Relaxed structures: R-3m RbSmSe2(11-20) on R3m InSe(0001)

2 cells of RbSmSe2(11-20) on 8 of InSe(0001), with [1-10-1] along [1-210]; the film is strained by −1.1% and −3.5% in the plane and +2.4% along its normal. The learned potential PET-MAD placed the film on the substrate, for up to three pairs of terminations. DFT then relaxed up to 6 Å on each side of the interface, with the rest of the substrate held and the rest of the film rigid, and the same atoms of each slab alone.

The interface (48 In, 18 Rb, 84 Se and 18 Sm atoms), relaxed in r2SCAN+rVV10:
168
Lattice="-8.044 0 0 4.022 -13.9326 0 0 0 56" pbc="T T F"
Se -4.017 -13.927 6.642
Se 0.005 -13.927 6.642
Se -2.006 -10.444 6.642
Se 2.016 -10.444 6.642
Se -4.017 -6.96 6.642
Se 0.005 -6.96 6.642
Se -6.028 -3.477 6.642
Se -2.006 -3.477 6.642
In -4.017 -11.604 7.915
In 0.005 -11.604 7.915
In -2.006 -8.121 7.915
In 2.016 -8.121 7.915
In -4.017 -4.638 7.915
In 0.005 -4.638 7.915
In -6.028 -1.155 7.915
In -2.006 -1.155 7.915
In -4.022 -11.611 10.711
In 0 -11.611 10.711
In -2.011 -8.127 10.711
In 2.011 -8.127 10.711
In -4.022 -4.644 10.711
In 0 -4.644 10.711
In -6.033 -1.161 10.711
In -2.011 -1.161 10.711
Se -2.011 -10.45 11.981
Se 2.011 -10.45 11.981
Se -4.022 -6.966 11.981
Se 0 -6.966 11.981
Se -6.033 -3.483 11.981
Se -2.011 -3.483 11.981
Se -4.022 0 11.981
Se 0 0 11.981
Se -4.022 -11.611 15.085
Se 0 -11.611 15.085
Se -2.011 -8.127 15.085
Se 2.011 -8.127 15.085
Se -4.022 -4.644 15.085
Se 0 -4.644 15.085
Se -6.033 -1.161 15.085
Se -2.011 -1.161 15.085
In -2.011 -12.772 16.355
In 2.011 -12.772 16.355
In -4.022 -9.288 16.355
In 0 -9.288 16.355
In -6.033 -5.805 16.355
In -2.011 -5.805 16.355
In -4.022 -2.322 16.355
In 0 -2.322 16.355
In -2.011 -12.772 19.143
In 2.011 -12.772 19.143
In -4.022 -9.288 19.143
In 0 -9.288 19.143
In -6.033 -5.805 19.143
In -2.011 -5.805 19.143
In -4.022 -2.322 19.143
In 0 -2.322 19.143
Se -4.022 -11.611 20.414
Se 0 -11.611 20.414
Se -2.011 -8.127 20.414
Se 2.011 -8.127 20.414
Se -4.022 -4.644 20.414
Se 0 -4.644 20.414
Se -6.033 -1.161 20.414
Se -2.011 -1.161 20.414
Se -2.011 -12.772 23.518
Se 2.011 -12.772 23.518
Se -4.022 -9.288 23.518
Se 0 -9.288 23.518
Se -6.033 -5.805 23.518
Se -2.011 -5.805 23.518
Se -4.022 -2.322 23.518
Se 0 -2.322 23.518
In -4.022 -13.924 24.769
In -0.01 -13.93 24.808
In 2.018 -10.456 24.791
In -2.018 -10.45 24.766
In -4.018 -6.966 24.797
In 0.005 -6.956 24.774
In -6.035 -3.489 24.797
In -2.009 -3.482 24.762
In 3.957 -13.929 27.541
In -2.123 -10.451 27.532
In -2.001 -3.496 27.52
In 2.096 -10.484 27.576
In -3.95 -7.016 27.587
In 0.012 -6.917 27.561
In -6.034 -3.514 27.608
In -4.051 0 27.625
Se -0.013 -9.312 28.66
Se -4.011 -2.36 28.827
Se -0.007 -2.304 28.815
Se 1.98 -12.794 28.886
Se -2.089 -12.746 28.865
Se -4.025 -9.287 28.925
Se -5.964 -5.853 28.88
Se -1.977 -5.774 28.86
Rb -2.032 -2.236 31.726
Se 2.904 -10.917 31.881
Rb -0.033 -9.2 31.941
Se -2.983 -7.529 31.868
Se 0.837 -3.951 31.916
Se -4.923 -0.56 31.912
Sm -3.002 -12.693 32.161
Sm -5.104 -5.74 32.172
Sm -6.064 -2.251 33.942
Rb 0.988 -12.701 34.014
Sm -4.057 -9.219 33.951
Rb -1.056 -5.738 34.01
Se -3.846 -4.099 34.048
Se -0.233 -0.396 34.046
Se -1.827 -11.063 34.09
Se 1.764 -7.368 34.1
Sm -3.05 -12.707 36.249
Se 2.818 -10.809 36.213
Se -2.882 -7.625 36.211
Se 0.809 -3.842 36.217
Se -4.894 -0.658 36.218
Rb -0.032 -9.216 36.31
Sm -5.055 -5.723 36.251
Rb -2.041 -2.247 36.257
Rb 0.974 -12.697 38.391
Se -1.921 -11.177 38.392
Sm -4.052 -9.217 38.392
Se 1.86 -7.251 38.393
Rb -1.037 -5.731 38.391
Se -3.932 -4.211 38.392
Sm -6.063 -2.251 38.392
Se -0.151 -0.285 38.393
Sm -3.047 -12.7 40.587
Se 2.866 -10.735 40.589
Rb -0.031 -9.214 40.587
Se -2.927 -7.694 40.587
Sm -5.058 -5.734 40.587
Se 0.855 -3.768 40.589
Rb -2.042 -2.248 40.587
Se -4.938 -0.728 40.587
Rb 0.974 -12.697 42.783
Se -1.921 -11.177 42.783
Sm -4.052 -9.217 42.783
Se 1.86 -7.251 42.785
Rb -1.037 -5.731 42.783
Se -3.932 -4.211 42.783
Sm -6.063 -2.251 42.783
Se -0.151 -0.285 42.785
Sm -3.046 -12.699 44.841
Rb -0.028 -9.217 44.806
Sm -5.057 -5.733 44.841
Rb -2.039 -2.251 44.806
Se 2.874 -10.806 44.915
Se -2.932 -7.624 44.913
Se 0.863 -3.84 44.915
Se -4.943 -0.658 44.913
Se -1.828 -11.001 46.948
Se -3.839 -4.035 46.948
Se 1.772 -7.431 46.95
Se -0.239 -0.464 46.95
Rb 0.978 -12.702 47.122
Rb -1.033 -5.735 47.122
Sm -4.05 -9.217 47.18
Sm -6.061 -2.251 47.18
Sm -3.042 -12.702 48.698
Sm -5.053 -5.735 48.698
Se 2.996 -10.955 49.215
Se -3.05 -7.485 49.22
Se 0.985 -3.989 49.215
Se -5.061 -0.519 49.22
Rb -0.027 -9.218 49.484
Rb -2.038 -2.252 49.484

The strained slab of R-3m RbSmSe2(11-20) alone (18 Rb, 36 Se and 18 Sm atoms), relaxed in r2SCAN+rVV10:
72
Lattice="-8.044 0 0 4.022 -13.9326 0 0 0 32" pbc="T T F"
Rb -0.035 -9.205 6.992
Rb -2.046 -2.237 6.992
Se 2.916 -10.922 7.26
Se -2.988 -7.492 7.26
Se 0.904 -3.957 7.26
Se -5 -0.526 7.258
Sm -3.053 -12.689 7.713
Sm -5.063 -5.723 7.713
Sm -4.058 -9.207 9.334
Sm -6.07 -2.241 9.333
Rb 0.968 -12.691 9.402
Rb -1.043 -5.724 9.403
Se -1.81 -11.015 9.533
Se 1.737 -7.398 9.531
Se -3.821 -4.049 9.532
Se -0.274 -0.431 9.531
Se 2.818 -10.798 11.631
Se -2.893 -7.615 11.632
Se 0.807 -3.832 11.631
Se -4.905 -0.649 11.632
Sm -3.054 -12.69 11.685
Rb -0.037 -9.205 11.74
Sm -5.065 -5.723 11.685
Rb -2.048 -2.239 11.74
Rb 0.966 -12.688 13.814
Se -1.929 -11.168 13.814
Sm -4.06 -9.208 13.814
Se 1.852 -7.242 13.816
Rb -1.045 -5.722 13.814
Se -3.94 -4.202 13.814
Sm -6.071 -2.242 13.814
Se -0.159 -0.276 13.816
Sm -3.055 -12.691 16.01
Se 2.858 -10.725 16.012
Rb -0.039 -9.205 16.01
Se -2.934 -7.685 16.01
Sm -5.066 -5.725 16.01
Se 0.847 -3.759 16.012
Rb -2.05 -2.239 16.01
Se -4.945 -0.719 16.01
Rb 0.966 -12.688 18.206
Se -1.929 -11.168 18.206
Sm -4.06 -9.208 18.206
Se 1.852 -7.242 18.207
Rb -1.045 -5.722 18.206
Se -3.94 -4.202 18.206
Sm -6.071 -2.242 18.206
Se -0.159 -0.276 18.207
Rb -0.036 -9.208 20.229
Rb -2.047 -2.241 20.229
Sm -3.054 -12.69 20.264
Se 2.866 -10.797 20.338
Se -2.94 -7.615 20.336
Sm -5.065 -5.723 20.264
Se 0.855 -3.831 20.338
Se -4.951 -0.649 20.336
Se -1.835 -10.992 22.371
Se 1.764 -7.421 22.373
Se -3.846 -4.026 22.371
Se -0.247 -0.455 22.373
Rb 0.97 -12.693 22.545
Rb -1.041 -5.726 22.545
Sm -4.057 -9.208 22.603
Sm -6.068 -2.242 22.603
Sm -3.05 -12.692 24.121
Sm -5.061 -5.726 24.121
Se 2.988 -10.946 24.637
Se -3.058 -7.476 24.643
Se 0.977 -3.979 24.637
Se -5.069 -0.51 24.643
Rb -0.034 -9.209 24.907
Rb -2.045 -2.243 24.907
